Relaxed structures: P63/mmc MnBi(10-10) on P63/mmc MnSb(10-10)

1 cell of MnBi(10-10) on 1 of MnSb(10-10), with [1-210] along [1-210]; the film is strained by −3.6% and −3.9% in the plane and +4.2% along its normal. The learned potential PET-MAD placed the film on the substrate, for up to three pairs of terminations. DFT then relaxed up to 6 Å on each side of the interface, with the rest of the substrate held and the rest of the film rigid, and the same atoms of each slab alone.

The interface (8 Bi, 16 Mn and 8 Sb atoms), relaxed in r2SCAN+rVV10:
32
Lattice="4.1246 0 0 0 5.7632 0 0 0 43.2" pbc="T T F"
Sb 0 1.441 7.387
Mn 2.062 0 8.578
Mn 2.062 2.882 8.578
Sb 0 4.322 9.769
Sb 2.062 1.441 10.959
Mn 0 0 12.15
Mn 0 2.882 12.15
Sb 2.062 4.322 13.341
Sb 0 1.441 14.531
Mn 2.063 0.006 15.729
Mn 2.063 2.876 15.729
Sb 0.001 4.322 16.901
Sb 2.067 1.44 18.121
Mn 0.006 2.902 19.286
Mn 0.006 5.741 19.286
Sb 2.069 4.322 20.549
Bi 0.011 1.44 21.735
Mn 2.074 2.898 22.989
Mn 2.074 5.744 22.989
Bi 0.011 4.321 24.33
Bi 2.077 1.439 25.494
Mn 0.015 0.007 26.836
Mn 0.015 2.871 26.836
Bi 2.077 4.321 28.103
Bi 0.015 1.439 29.39
Mn 2.077 2.88 30.677
Mn 2.077 5.761 30.677
Bi 0.015 4.321 31.964
Bi 2.077 1.439 33.251
Mn 0.015 2.88 34.537
Mn 0.015 5.761 34.537
Bi 2.077 4.321 35.824

The strained slab of P63/mmc MnBi(10-10) alone (8 Bi and 8 Mn atoms), relaxed in r2SCAN+rVV10:
16
Lattice="4.1246 0 0 0 5.7632 0 0 0 28" pbc="T T F"
Bi 0.027 1.434 6.89
Mn 2.089 0.043 8.257
Mn 2.089 2.826 8.256
Bi 0.027 4.316 9.511
Bi 2.089 1.436 10.793
Mn 0.027 2.876 12.076
Mn 0.027 5.76 12.076
Bi 2.089 4.319 13.357
Bi 0.027 1.437 14.643
Mn 2.089 2.878 15.93
Mn 2.089 5.76 15.93
Bi 0.027 4.319 17.217
Bi 2.089 1.437 18.504
Mn 0.027 2.878 19.791
Mn 0.027 5.76 19.791
Bi 2.089 4.319 21.077
